Relaxed structures: F-43m LiAlSi(100) on I4/mmm Ca4P2O(101)

6 cells of LiAlSi(100) on 3 of Ca4P2O(101), with [011] along [1-1-1]; the film is strained by +3.5% and −2.9% in the plane and +0.1% along its normal. The learned potential PET-MAD placed the film on the substrate, for up to three pairs of terminations. DFT then relaxed up to 6 Å on each side of the interface, with the rest of the substrate held and the rest of the film rigid, and the same atoms of each slab alone.

The interface (48 Al, 60 Ca, 48 Li, 15 O, 30 P and 48 Si atoms), relaxed in r2SCAN+rVV10:
249
Lattice="2.2415 7.8317 0 -13.4488 0 0 0 0 57.6" pbc="T T F"
Ca -11.213 6.265 6.766
Ca -6.73 6.265 6.766
Ca -2.247 6.265 6.766
O -8.972 6.832 6.867
O -4.489 6.832 6.867
O -0.006 6.832 6.867
Ca -11.214 0.966 7.984
Ca -6.731 0.966 7.984
Ca -2.248 0.966 7.984
P -11.208 3.794 8.47
P -6.725 3.794 8.47
P -2.242 3.794 8.47
Ca -8.967 5.582 8.82
Ca -4.484 5.582 8.82
Ca -0.001 5.582 8.82
P -11.213 7.744 9.53
P -6.729 7.744 9.53
P -2.247 7.744 9.53
Ca -8.965 2.685 10.397
Ca -4.482 2.685 10.397
Ca 0.001 2.685 10.397
Ca -11.207 5.179 11.073
O -8.966 5.188 11.073
Ca -6.724 5.179 11.073
O -4.483 5.188 11.073
Ca -2.242 5.179 11.073
O 0 5.188 11.073
Ca -8.966 7.624 11.804
Ca -4.483 7.624 11.804
Ca 0 7.624 11.804
P -11.207 2.535 12.623
P -6.724 2.535 12.623
P -2.242 2.535 12.623
Ca -8.966 4.491 13.208
Ca -4.483 4.491 13.208
Ca 0 4.491 13.208
P -11.207 6.446 13.792
P -6.724 6.446 13.792
P -2.242 6.446 13.792
Ca -8.966 1.358 14.611
Ca -4.483 1.358 14.611
Ca 0 1.358 14.611
Ca -11.207 3.849 15.355
O -8.966 3.849 15.355
Ca -6.724 3.849 15.355
O -4.483 3.849 15.355
Ca -2.242 3.849 15.355
O 0 3.849 15.355
Ca -8.966 6.341 16.099
Ca -4.483 6.341 16.099
Ca 0 6.341 16.099
P -11.207 1.252 16.919
P -6.724 1.252 16.919
P -2.242 1.252 16.919
Ca -8.966 3.208 17.503
Ca -4.483 3.208 17.503
Ca 0 3.208 17.503
P -11.207 5.163 18.087
P -6.724 5.163 18.087
P -2.242 5.163 18.087
Ca -8.966 0.075 18.907
Ca -4.483 0.075 18.907
Ca 0 0.075 18.907
Ca -11.207 2.566 19.651
O -8.966 2.566 19.651
Ca -6.724 2.566 19.651
O -4.483 2.566 19.651
Ca -2.241 2.566 19.651
O 0 2.566 19.651
Ca -8.966 5.058 20.395
Ca -4.483 5.058 20.395
Ca 0 5.058 20.395
P -8.966 7.801 21.214
P -4.483 7.801 21.214
P 0 7.801 21.214
Ca -8.966 1.924 21.798
Ca -4.483 1.924 21.798
Ca 0 1.924 21.798
P -11.207 3.924 22.321
P -6.742 3.862 22.316
P -2.225 3.948 22.33
Ca -2.355 6.733 22.993
Ca -6.813 6.649 23.119
Ca -11.095 6.669 23.219
O -8.972 1.185 23.927
Ca -11.176 1.331 23.929
Ca -2.234 1.307 24.015
O -4.477 1.38 24.047
O 0.03 1.48 24.029
Ca -6.73 1.134 24.073
Ca -4.628 3.767 24.392
Ca 0.146 3.895 24.443
Ca -8.856 3.769 24.627
P -4.734 6.392 25.264
P -9.09 6.571 25.25
P 0.186 6.74 25.738
Ca -9.12 0.256 26.115
Ca 0.132 0.842 26.272
P -2.039 3.028 26.291
Ca -2.342 5.716 26.329
P -6.928 2.518 26.538
P -10.935 2.814 26.521
Ca -4.25 1.228 26.742
Li 0.16 3.665 27.626
Ca -10.271 5.461 27.602
Ca -6.06 4.976 27.894
Al -8.883 2.53 27.954
Al 0.146 6.967 28.283
Li -6.655 0.943 28.627
Al -2.461 3.567 28.585
Li -11.485 2.514 28.92
Si -9.444 0.146 29.148
Si -2.446 6.299 29.058
Si -0.664 1.343 29.163
Si -4.495 2.563 29.489
Si -8.414 4.2 29.575
Si 0.998 5.076 29.602
Al -11.612 0.658 30.839
Li -4.855 0.4 30.872
Al -2.455 1.97 30.942
Li -8.992 2.082 30.88
Li 0.141 3.094 30.944
Al -6.407 3.395 30.909
Li -3.731 4.749 30.86
Li -7.888 6.13 30.908
Li 1.482 7.259 30.935
Al -5.475 7.367 30.94
Al -10.414 4.67 30.976
Al -0.951 5.805 31
Si -6.901 1.388 32.371
Si -11.077 2.657 32.354
Si -1.746 3.934 32.44
Si -5.818 5.331 32.374
Si -9.914 6.623 32.429
Si -2.836 0.025 32.452
Li -11.613 0.719 33.916
Al -4.888 0.72 33.868
Al -8.998 2.025 33.868
Li -2.274 2.024 33.916
Li -6.383 3.33 33.916
Al 0.342 3.331 33.868
Li -10.492 4.635 33.916
Al -3.768 4.636 33.868
Al -7.877 5.941 33.868
Li -1.153 5.94 33.916
Li -5.262 7.245 33.916
Al 1.463 7.246 33.868
Si -9.558 0.067 35.356
Si -0.218 1.372 35.356
Si -4.328 2.678 35.356
Si -8.437 3.983 35.356
Si 0.902 5.288 35.356
Si -3.207 6.593 35.356
Al -11.613 0.72 36.825
Al -2.273 2.025 36.825
Al -6.383 3.331 36.825
Al -10.492 4.636 36.825
Al -1.153 5.941 36.825
Al -5.262 7.246 36.825
Li -4.889 0.719 36.873
Li -8.998 2.024 36.873
Li 0.341 3.33 36.873
Li -3.768 4.635 36.873
Li -7.877 5.94 36.873
Li 1.462 7.245 36.873
Si -2.833 0.067 38.312
Si -6.943 1.372 38.312
Si -11.052 2.678 38.312
Si -1.712 3.983 38.312
Si -5.822 5.288 38.312
Si -9.931 6.593 38.312
Li -11.613 0.719 39.829
Al -4.888 0.72 39.782
Al -8.998 2.025 39.782
Li -2.274 2.024 39.829
Li -6.383 3.33 39.829
Al 0.342 3.331 39.782
Li -10.492 4.635 39.829
Al -3.768 4.636 39.782
Al -7.877 5.941 39.782
Li -1.153 5.94 39.829
Li -5.262 7.245 39.829
Al 1.463 7.246 39.782
Si -9.558 0.067 41.269
Si -0.218 1.372 41.269
Si -4.328 2.678 41.269
Si -8.437 3.983 41.269
Si 0.902 5.288 41.269
Si -3.207 6.593 41.269
Al -11.613 0.72 42.739
Al -2.273 2.025 42.739
Al -6.383 3.331 42.739
Al -10.492 4.636 42.739
Al -1.153 5.941 42.739
Al -5.262 7.246 42.739
Li -4.889 0.719 42.786
Li -8.998 2.024 42.786
Li 0.341 3.33 42.786
Li -3.768 4.635 42.786
Li -7.877 5.94 42.786
Li 1.462 7.245 42.786
Si -2.833 0.067 44.226
Si -6.943 1.372 44.226
Si -11.052 2.678 44.226
Si -1.712 3.983 44.226
Si -5.822 5.288 44.226
Si -9.931 6.593 44.226
Li -11.613 0.719 45.743
Al -4.888 0.72 45.695
Al -8.998 2.025 45.695
Li -2.274 2.024 45.743
Li -6.383 3.33 45.743
Al 0.342 3.331 45.695
Li -10.492 4.635 45.743
Al -3.768 4.636 45.695
Al -7.877 5.941 45.695
Li -1.153 5.94 45.743
Li -5.262 7.245 45.743
Al 1.463 7.246 45.695
Si -9.55 0.111 47.138
Si -4.32 2.721 47.138
Si 0.91 5.332 47.138
Si -0.229 1.335 47.175
Si -8.448 3.945 47.175
Si -3.218 6.556 47.175
Li -4.884 0.823 48.505
Li 0.346 3.434 48.505
Li -7.873 6.044 48.505
Al -11.588 0.706 48.691
Al -2.317 2.028 48.669
Al -6.358 3.317 48.691
Al -10.536 4.639 48.669
Al -1.128 5.928 48.691
Al -5.306 7.249 48.669
Li -8.997 2.046 48.866
Li -3.767 4.656 48.866
Li 1.463 7.267 48.866
Si -2.882 0.048 50.249
Si -6.936 1.315 50.238
Si -11.101 2.658 50.249
Si -1.706 3.926 50.238
Si -5.871 5.269 50.249
Si -9.924 6.536 50.238
Al -0.085 2.08 50.575
Al -8.304 4.691 50.575
Al -3.074 7.301 50.575
Li -9.534 0.117 50.896
Li -4.304 2.727 50.896
Li 0.926 5.338 50.896

The strained slab of F-43m LiAlSi(100) alone (48 Al, 48 Li and 48 Si atoms), relaxed in r2SCAN+rVV10:
144
Lattice="2.2415 7.8317 0 -13.4488 0 0 0 0 38.4" pbc="T T F"
Li -4.875 0.512 7.679
Li -0.389 3.968 7.689
Al -2.92 3.436 8.366
Al -0.093 7.03 8.458
Si -1.281 1.533 8.612
Li -10.591 2.663 8.659
Si -2.444 5.976 8.655
Al -7.568 1.866 8.965
Si -9.395 0.13 9.101
Si -8.402 4.107 9.158
Si 1.105 5.119 9.324
Si -4.909 2.458 9.379
Li 0.134 2.936 10.493
Li -4.977 0.087 10.595
Li -3.88 4.816 10.63
Li -7.817 5.973 10.582
Li 1.642 7.465 10.568
Al -2.688 1.906 10.721
Al -10.351 4.678 10.67
Al -0.933 5.653 10.733
Al -6.583 3.548 10.803
Al -11.115 0.664 10.887
Al -5.627 7.427 10.911
Li -9.006 2.29 11.005
Si -6.882 1.405 12.227
Si -11.123 2.741 12.202
Si -1.813 3.868 12.194
Si -9.879 6.616 12.184
Si -0.623 7.777 12.205
Si -5.832 5.35 12.279
Li -11.631 0.706 13.738
Al -4.906 0.707 13.691
Al -9.015 2.012 13.691
Li -2.292 2.011 13.738
Li -6.401 3.316 13.738
Al 0.324 3.317 13.691
Li -10.51 4.622 13.738
Al -3.785 4.622 13.691
Al -7.895 5.928 13.691
Li -1.171 5.927 13.738
Li -5.28 7.232 13.738
Al 1.445 7.233 13.691
Si -9.575 0.054 15.178
Si -0.236 1.359 15.178
Si -4.345 2.664 15.178
Si -8.455 3.969 15.178
Si 0.885 5.275 15.178
Si -3.225 6.58 15.178
Al -11.631 0.707 16.647
Al -2.291 2.012 16.647
Al -6.4 3.317 16.647
Al -10.51 4.622 16.647
Al -1.17 5.928 16.647
Al -5.28 7.233 16.647
Li -4.907 0.706 16.695
Li -9.016 2.011 16.695
Li 0.324 3.316 16.695
Li -3.786 4.622 16.695
Li -7.895 5.927 16.695
Li 1.444 7.232 16.695
Si -2.851 0.054 18.135
Si -6.96 1.359 18.135
Si -11.07 2.664 18.135
Si -1.73 3.969 18.135
Si -5.84 5.275 18.135
Si -9.949 6.58 18.135
Al -4.906 0.707 19.604
Al -9.015 2.012 19.604
Al 0.324 3.317 19.604
Al -3.785 4.622 19.604
Al -7.895 5.928 19.604
Al 1.445 7.233 19.604
Li -11.631 0.706 19.651
Li -2.292 2.011 19.651
Li -6.401 3.316 19.651
Li -10.51 4.622 19.651
Li -1.171 5.927 19.651
Li -5.28 7.232 19.651
Si -9.575 0.054 21.091
Si -0.236 1.359 21.091
Si -4.345 2.664 21.091
Si -8.455 3.969 21.091
Si 0.885 5.275 21.091
Si -3.225 6.58 21.091
Al -11.631 0.707 22.561
Li -4.907 0.706 22.608
Li -9.016 2.011 22.608
Al -2.291 2.012 22.561
Al -6.4 3.317 22.561
Li 0.324 3.316 22.608
Al -10.51 4.622 22.561
Li -3.786 4.622 22.608
Li -7.895 5.927 22.608
Al -1.17 5.928 22.561
Al -5.28 7.233 22.561
Li 1.444 7.232 22.608
Si -2.851 0.054 24.048
Si -6.96 1.359 24.048
Si -11.07 2.664 24.048
Si -1.73 3.969 24.048
Si -5.84 5.275 24.048
Si -9.949 6.58 24.048
Al -4.906 0.707 25.518
Al -9.015 2.012 25.518
Al 0.324 3.317 25.518
Al -3.785 4.622 25.518
Al -7.895 5.928 25.518
Al 1.445 7.233 25.518
Li -11.631 0.706 25.565
Li -2.292 2.011 25.565
Li -6.401 3.316 25.565
Li -10.51 4.622 25.565
Li -1.171 5.927 25.565
Li -5.28 7.232 25.565
Si -9.568 0.097 26.96
Si -0.247 1.321 26.997
Si -4.338 2.708 26.96
Si -8.466 3.932 26.997
Si 0.893 5.319 26.96
Si -3.236 6.542 26.997
Li -4.902 0.81 28.328
Li 0.328 3.42 28.328
Li -7.891 6.031 28.328
Al -11.606 0.693 28.514
Al -2.335 2.015 28.491
Al -6.376 3.304 28.514
Al -10.554 4.625 28.491
Al -1.146 5.914 28.514
Al -5.324 7.236 28.491
Li -9.015 2.032 28.689
Li -3.785 4.643 28.689
Li 1.445 7.253 28.689
Si -2.9 0.034 30.071
Si -6.954 1.302 30.06
Si -11.119 2.645 30.071
Si -1.724 3.912 30.06
Si -5.889 5.255 30.071
Si -9.942 6.523 30.06
Al -0.103 2.067 30.397
Al -8.321 4.678 30.397
Al -3.091 7.288 30.397
Li -9.552 0.103 30.718
Li -4.322 2.714 30.718
Li 0.908 5.324 30.718

The interface (48 Al, 60 Ca, 48 Li, 15 O, 30 P and 48 Si atoms), relaxed in r2SCAN+rVV10:
249
Lattice="2.2415 7.8317 0 -13.4488 0 0 0 0 57.6" pbc="T T F"
Ca -11.219 1.046 6.912
Ca -6.736 1.046 6.912
Ca -2.253 1.046 6.912
P -11.206 3.622 7.457
P -6.723 3.622 7.457
P -2.241 3.622 7.457
Ca -8.965 5.394 7.5
Ca -4.482 5.394 7.5
Ca 0.001 5.394 7.5
P -11.219 7.646 8.216
P -6.736 7.646 8.216
P -2.253 7.646 8.216
Ca -8.968 2.58 9.293
Ca -4.484 2.58 9.293
Ca -0.002 2.58 9.293
Ca -11.207 5.111 9.845
Ca -6.724 5.111 9.845
Ca -2.241 5.111 9.845
O -8.966 5.163 9.821
O -4.483 5.163 9.821
O 0 5.163 9.821
Ca -8.964 7.52 10.571
Ca -4.481 7.52 10.571
Ca 0.001 7.52 10.571
P -11.209 2.47 11.48
P -6.726 2.47 11.48
P -2.243 2.47 11.48
Ca -8.966 4.491 11.993
Ca -4.483 4.491 11.993
Ca 0 4.491 11.993
P -11.207 6.446 12.578
P -6.724 6.446 12.578
P -2.242 6.446 12.578
Ca -8.966 1.358 13.397
Ca -4.483 1.358 13.397
Ca 0 1.358 13.397
Ca -11.207 3.849 14.141
O -8.966 3.849 14.141
Ca -6.724 3.849 14.141
O -4.483 3.849 14.141
Ca -2.242 3.849 14.141
O 0 3.849 14.141
Ca -8.966 6.341 14.885
Ca -4.483 6.341 14.885
Ca 0 6.341 14.885
P -11.207 1.252 15.705
P -6.724 1.252 15.705
P -2.242 1.252 15.705
Ca -8.966 3.208 16.289
Ca -4.483 3.208 16.289
Ca 0 3.208 16.289
P -11.207 5.163 16.873
P -6.724 5.163 16.873
P -2.242 5.163 16.873
Ca -8.966 0.075 17.692
Ca -4.483 0.075 17.692
Ca 0 0.075 17.692
Ca -11.207 2.566 18.436
O -8.966 2.566 18.436
Ca -6.724 2.566 18.436
O -4.483 2.566 18.436
Ca -2.241 2.566 18.436
O 0 2.566 18.436
Ca -8.966 5.058 19.181
Ca -4.483 5.058 19.181
Ca 0 5.058 19.181
P -8.966 7.801 20
P -4.483 7.801 20
P 0 7.801 20
Ca -8.966 1.924 20.584
Ca -4.483 1.924 20.584
Ca 0 1.924 20.584
P -11.207 3.88 21.168
P -6.724 3.88 21.168
P -2.242 3.88 21.168
Ca -11.196 6.669 21.919
Ca -2.243 6.614 22.031
Ca -6.714 6.69 22.006
Ca -2.264 1.233 22.695
Ca -11.233 1.33 22.746
O -0.043 1.3 22.737
Ca -6.717 1.207 22.829
O -4.48 1.273 22.797
O -8.96 1.396 22.775
Ca -8.786 3.808 23.213
Ca -4.602 3.729 23.411
Ca -0.046 3.765 23.417
P -8.835 6.572 24.047
P 0.025 6.492 24.117
P -4.482 6.504 24.302
Ca -4.375 0.551 25.048
Ca -0.123 0.718 24.966
Ca -9.109 1.047 25.053
P -11.461 2.651 25.337
P -6.661 2.726 25.337
Ca -10.882 5.38 25.454
P -2.33 2.49 25.594
Ca -6.807 5.606 25.973
Ca -2.828 5.153 26.362
O -11.153 7.16 26.672
O -6.825 7.667 26.91
Ca -6.854 0.197 26.991
O -2.228 7.2 27.039
Ca 0.172 6.759 27.074
Ca -11.38 0.176 27.199
Li -5.365 3.141 27.513
Li -12.113 3.261 27.634
Al -1.784 2.272 27.881
Al -9.123 4.39 28.395
Al -2.381 7.288 28.815
Li -6.788 7.794 28.767
Si -0.723 4.214 28.988
Si -4.675 5.505 28.988
Si -10.17 2.468 29.276
Si -5.898 1.54 29.403
Si -2.166 0.388 29.466
Si -8.988 6.413 29.595
Al -12.181 3.456 30.628
Al -2.796 4.805 30.569
Al -7.98 2.078 30.733
Li -5.286 3.584 30.673
Li -0.237 6.021 30.73
Al -11.178 7.375 30.712
Li -1.348 2.359 30.803
Al -6.797 5.957 30.763
Li -4.339 7.346 30.788
Li -10.708 0.672 30.885
Al -4.028 1.034 30.991
Li -9.608 4.408 31.002
Si -12.733 1.509 32.183
Si -7.411 4.053 32.243
Si -11.63 5.404 32.203
Si -2.235 6.714 32.245
Si -8.595 0.165 32.255
Si -3.339 2.938 32.317
Al -10.646 0.855 33.715
Al -1.306 2.16 33.715
Al -5.416 3.466 33.715
Al -9.525 4.771 33.715
Al -0.186 6.076 33.715
Al -4.295 7.381 33.715
Li -3.922 0.854 33.762
Li -8.031 2.159 33.762
Li -12.14 3.464 33.762
Li -2.801 4.77 33.762
Li -6.91 6.075 33.762
Li -11.02 7.38 33.762
Si -1.866 0.202 35.202
Si -5.976 1.507 35.202
Si -10.085 2.812 35.202
Si -0.746 4.118 35.202
Si -4.855 5.423 35.202
Si -8.964 6.728 35.202
Li -10.646 0.854 36.719
Al -3.921 0.855 36.672
Al -8.031 2.16 36.672
Li -1.307 2.159 36.719
Al -12.14 3.466 36.672
Li -5.416 3.464 36.719
Li -9.525 4.77 36.719
Al -2.801 4.771 36.672
Al -6.91 6.076 36.672
Li -0.186 6.075 36.719
Al -11.019 7.381 36.672
Li -4.295 7.38 36.719
Si -8.591 0.202 38.159
Si -12.7 1.507 38.159
Si -3.361 2.812 38.159
Si -7.47 4.118 38.159
Si -11.579 5.423 38.159
Si -2.24 6.728 38.159
Al -10.646 0.855 39.628
Al -1.306 2.16 39.628
Al -5.416 3.466 39.628
Al -9.525 4.771 39.628
Al -0.186 6.076 39.628
Al -4.295 7.381 39.628
Li -3.922 0.854 39.676
Li -8.031 2.159 39.676
Li -12.14 3.464 39.676
Li -2.801 4.77 39.676
Li -6.91 6.075 39.676
Li -11.02 7.38 39.676
Si -1.866 0.202 41.115
Si -5.976 1.507 41.115
Si -10.085 2.812 41.115
Si -0.746 4.118 41.115
Si -4.855 5.423 41.115
Si -8.964 6.728 41.115
Li -10.646 0.854 42.632
Al -3.921 0.855 42.585
Al -8.031 2.16 42.585
Li -1.307 2.159 42.632
Al -12.14 3.466 42.585
Li -5.416 3.464 42.632
Li -9.525 4.77 42.632
Al -2.801 4.771 42.585
Al -6.91 6.076 42.585
Li -0.186 6.075 42.632
Al -11.019 7.381 42.585
Li -4.295 7.38 42.632
Si -8.591 0.202 44.072
Si -12.7 1.507 44.072
Si -3.361 2.812 44.072
Si -7.47 4.118 44.072
Si -11.579 5.423 44.072
Si -2.24 6.728 44.072
Al -10.646 0.855 45.542
Al -1.306 2.16 45.542
Al -5.416 3.466 45.542
Al -9.525 4.771 45.542
Al -0.186 6.076 45.542
Al -4.295 7.381 45.542
Li -3.922 0.854 45.589
Li -8.031 2.159 45.589
Li -12.14 3.464 45.589
Li -2.801 4.77 45.589
Li -6.91 6.075 45.589
Li -11.02 7.38 45.589
Si -1.858 0.246 46.985
Si -5.987 1.469 47.022
Si -10.077 2.856 46.985
Si -0.757 4.08 47.022
Si -4.847 5.467 46.985
Si -8.975 6.691 47.022
Li -10.642 0.958 48.352
Li -5.412 3.568 48.352
Li -0.182 6.179 48.352
Al -3.897 0.841 48.538
Al -8.075 2.163 48.516
Al -12.116 3.452 48.538
Al -2.845 4.774 48.516
Al -6.886 6.062 48.538
Al -11.063 7.384 48.516
Li -1.306 2.181 48.713
Li -9.525 4.791 48.713
Li -4.295 7.402 48.713
Si -8.64 0.182 50.095
Si -12.693 1.45 50.084
Si -3.41 2.793 50.095
Si -7.463 4.061 50.084
Si -11.628 5.404 50.095
Si -2.233 6.671 50.084
Al -5.842 2.215 50.421
Al -0.612 4.826 50.421
Al -8.831 7.436 50.421
Li -1.843 0.252 50.742
Li -10.061 2.862 50.742
Li -4.831 5.473 50.742

The interface (48 Al, 60 Ca, 48 Li, 15 O, 30 P and 48 Si atoms), relaxed in r2SCAN+rVV10:
249
Lattice="2.2415 7.8317 0 -13.4488 0 0 0 0 60.48" pbc="T T F"
Ca -11.213 6.265 7.702
Ca -6.73 6.265 7.702
Ca -2.247 6.265 7.702
O -8.972 6.832 7.802
O -4.489 6.832 7.802
O -0.006 6.832 7.802
Ca -11.214 0.966 8.92
Ca -6.731 0.966 8.92
Ca -2.248 0.966 8.92
P -11.208 3.794 9.405
P -6.725 3.794 9.405
P -2.242 3.794 9.405
Ca -8.967 5.582 9.756
Ca -4.484 5.582 9.756
Ca -0.001 5.582 9.756
P -11.213 7.744 10.466
P -6.729 7.744 10.466
P -2.247 7.744 10.466
Ca -8.965 2.685 11.333
Ca -4.482 2.685 11.333
Ca 0.001 2.685 11.333
Ca -11.207 5.179 12.009
O -8.966 5.188 12.008
Ca -6.724 5.179 12.009
O -4.483 5.188 12.008
Ca -2.242 5.179 12.009
O 0 5.188 12.008
Ca -8.966 7.624 12.74
Ca -4.483 7.624 12.74
Ca 0 7.624 12.74
P -11.207 2.535 13.559
P -6.724 2.535 13.559
P -2.242 2.535 13.559
Ca -8.966 4.491 14.143
Ca -4.483 4.491 14.143
Ca 0 4.491 14.143
P -11.207 6.446 14.727
P -6.724 6.446 14.727
P -2.242 6.446 14.727
Ca -8.966 1.358 15.547
Ca -4.483 1.358 15.547
Ca 0 1.358 15.547
Ca -11.207 3.849 16.291
O -8.966 3.849 16.291
Ca -6.724 3.849 16.291
O -4.483 3.849 16.291
Ca -2.242 3.849 16.291
O 0 3.849 16.291
Ca -8.966 6.341 17.035
Ca -4.483 6.341 17.035
Ca 0 6.341 17.035
P -11.207 1.252 17.854
P -6.724 1.252 17.854
P -2.242 1.252 17.854
Ca -8.966 3.208 18.439
Ca -4.483 3.208 18.439
Ca 0 3.208 18.439
P -11.207 5.163 19.023
P -6.724 5.163 19.023
P -2.242 5.163 19.023
Ca -8.966 0.075 19.842
Ca -4.483 0.075 19.842
Ca 0 0.075 19.842
Ca -11.207 2.566 20.586
O -8.966 2.566 20.586
Ca -6.724 2.566 20.586
O -4.483 2.566 20.586
Ca -2.241 2.566 20.586
O 0 2.566 20.586
Ca -8.966 5.058 21.331
Ca -4.483 5.058 21.331
Ca 0 5.058 21.331
P -8.966 7.801 22.15
P -4.483 7.801 22.15
P 0 7.801 22.15
Ca -8.966 1.924 22.734
Ca -4.483 1.924 22.734
Ca 0 1.924 22.734
P -11.223 3.92 23.207
P -2.259 3.931 23.208
P -6.762 3.911 23.365
Ca -11.282 6.712 24.141
Ca -2.227 6.697 24.085
Ca -6.7 6.699 24.214
Ca -11.205 1.198 24.87
O -8.957 1.236 24.949
Ca -2.249 1.332 24.854
O 0 1.387 24.934
Ca -6.747 1.388 25.039
O -4.518 1.441 24.968
Ca -0.04 3.823 25.347
Ca -9.207 3.915 25.265
Ca -4.324 3.875 25.464
P -0.051 6.574 26.057
P -9.085 6.571 26.401
P -4.404 6.617 26.362
P -11.13 2.87 27.117
Ca -4.361 0.793 27.202
P -2.303 2.881 27.231
Ca 0.019 1.051 27.264
Ca -9.068 0.675 27.357
Ca -1.873 5.447 27.977
Ca -11.587 5.576 27.961
P -6.714 2.211 28.241
Ca -7.659 4.883 28.273
Si -4.846 6 28.595
Li -4.542 3.382 28.998
Si 0.01 7.717 29.096
Si -10.306 3.301 29.198
Li -1.584 2.708 29.674
Li -6.367 0.368 30.038
Al -8.183 2.534 30.24
Li -10.851 1.094 30.518
Al 1.038 3.764 30.472
Li -9.706 5.39 30.631
Al -3.72 5.488 30.714
Al -6.252 6.364 30.654
Al -3.448 0.963 30.823
Li -0.576 5.846 30.782
Al 1.699 7.801 30.774
Si -7.571 4.498 31.739
Si -3.516 3.223 31.803
Si -8.638 0.661 31.876
Si -12.885 1.829 31.945
Si -11.761 5.699 32.039
Si -2.45 7.135 32.062
Al -1.464 2.546 33.33
Al -5.576 3.847 33.291
Al -10.786 1.23 33.37
Li -8.146 2.604 33.417
Al -9.662 5.143 33.384
Li -7.068 6.464 33.413
Al -4.467 7.799 33.427
Li -4.108 1.335 33.512
Li -12.312 3.742 33.493
Li -2.938 5.085 33.488
Al -0.346 6.472 33.458
Li -11.155 7.725 33.52
Si -2.01 0.588 34.887
Si -6.12 1.893 34.887
Si -10.229 3.198 34.887
Si -0.89 4.504 34.887
Si -4.999 5.809 34.887
Si -9.108 7.114 34.887
Li -10.79 1.24 36.404
Al -4.066 1.241 36.356
Al -8.175 2.546 36.356
Li -1.451 2.545 36.404
Al -12.284 3.852 36.356
Li -5.56 3.85 36.404
Li -9.67 5.156 36.404
Al -2.945 5.157 36.356
Al -7.054 6.462 36.356
Li -0.33 6.461 36.404
Al -11.163 7.767 36.356
Li -4.44 7.766 36.404
Si -8.735 0.588 37.844
Si -12.844 1.893 37.844
Si -3.505 3.198 37.844
Si -7.614 4.504 37.844
Si -11.724 5.809 37.844
Si -2.384 7.114 37.844
Al -10.79 1.241 39.313
Al -1.451 2.546 39.313
Al -5.56 3.852 39.313
Al -9.669 5.157 39.313
Al -0.33 6.462 39.313
Al -4.439 7.767 39.313
Li -4.066 1.24 39.36
Li -8.175 2.545 39.36
Li -12.285 3.85 39.36
Li -2.945 5.156 39.36
Li -7.055 6.461 39.36
Li -11.164 7.766 39.36
Si -2.01 0.588 40.8
Si -6.12 1.893 40.8
Si -10.229 3.198 40.8
Si -0.89 4.504 40.8
Si -4.999 5.809 40.8
Si -9.108 7.114 40.8
Li -10.79 1.24 42.317
Al -4.066 1.241 42.27
Al -8.175 2.546 42.27
Li -1.451 2.545 42.317
Al -12.284 3.852 42.27
Li -5.56 3.85 42.317
Li -9.67 5.156 42.317
Al -2.945 5.157 42.27
Al -7.054 6.462 42.27
Li -0.33 6.461 42.317
Al -11.163 7.767 42.27
Li -4.44 7.766 42.317
Si -8.735 0.588 43.757
Si -12.844 1.893 43.757
Si -3.505 3.198 43.757
Si -7.614 4.504 43.757
Si -11.724 5.809 43.757
Si -2.384 7.114 43.757
Al -10.79 1.241 45.226
Al -1.451 2.546 45.226
Al -5.56 3.852 45.226
Al -9.669 5.157 45.226
Al -0.33 6.462 45.226
Al -4.439 7.767 45.226
Li -4.066 1.24 45.274
Li -8.175 2.545 45.274
Li -12.285 3.85 45.274
Li -2.945 5.156 45.274
Li -7.055 6.461 45.274
Li -11.164 7.766 45.274
Si -2.01 0.588 46.714
Si -6.12 1.893 46.714
Si -10.229 3.198 46.714
Si -0.89 4.504 46.714
Si -4.999 5.809 46.714
Si -9.108 7.114 46.714
Al -4.072 1.238 48.209
Li -10.784 1.274 48.199
Al -8.17 2.55 48.21
Li -1.457 2.513 48.199
Al -12.291 3.848 48.209
Li -5.554 3.885 48.199
Li -9.676 5.124 48.199
Al -2.939 5.16 48.21
Al -7.061 6.459 48.209
Li -0.324 6.495 48.199
Li -4.446 7.734 48.199
Al -11.158 7.771 48.21
Si -8.736 0.589 49.663
Si -12.843 1.894 49.694
Si -3.506 3.2 49.663
Si -7.613 4.504 49.694
Si -11.725 5.81 49.663
Si -2.383 7.115 49.694
Al -6.527 0.475 50.949
Al -1.296 3.086 50.949
Al -9.515 5.696 50.949
Al -10.943 0.693 50.951
Al -5.713 3.304 50.951
Al -0.483 5.914 50.951
Li -3.844 1.186 51.575
Li -8.4 2.596 51.561
Li -12.062 3.796 51.575
Li -3.17 5.206 51.561
Li -6.832 6.407 51.575
Li 2.06 7.817 51.561
Si -6.124 1.897 52.81
Si -0.894 4.508 52.81
Si -9.112 7.119 52.81
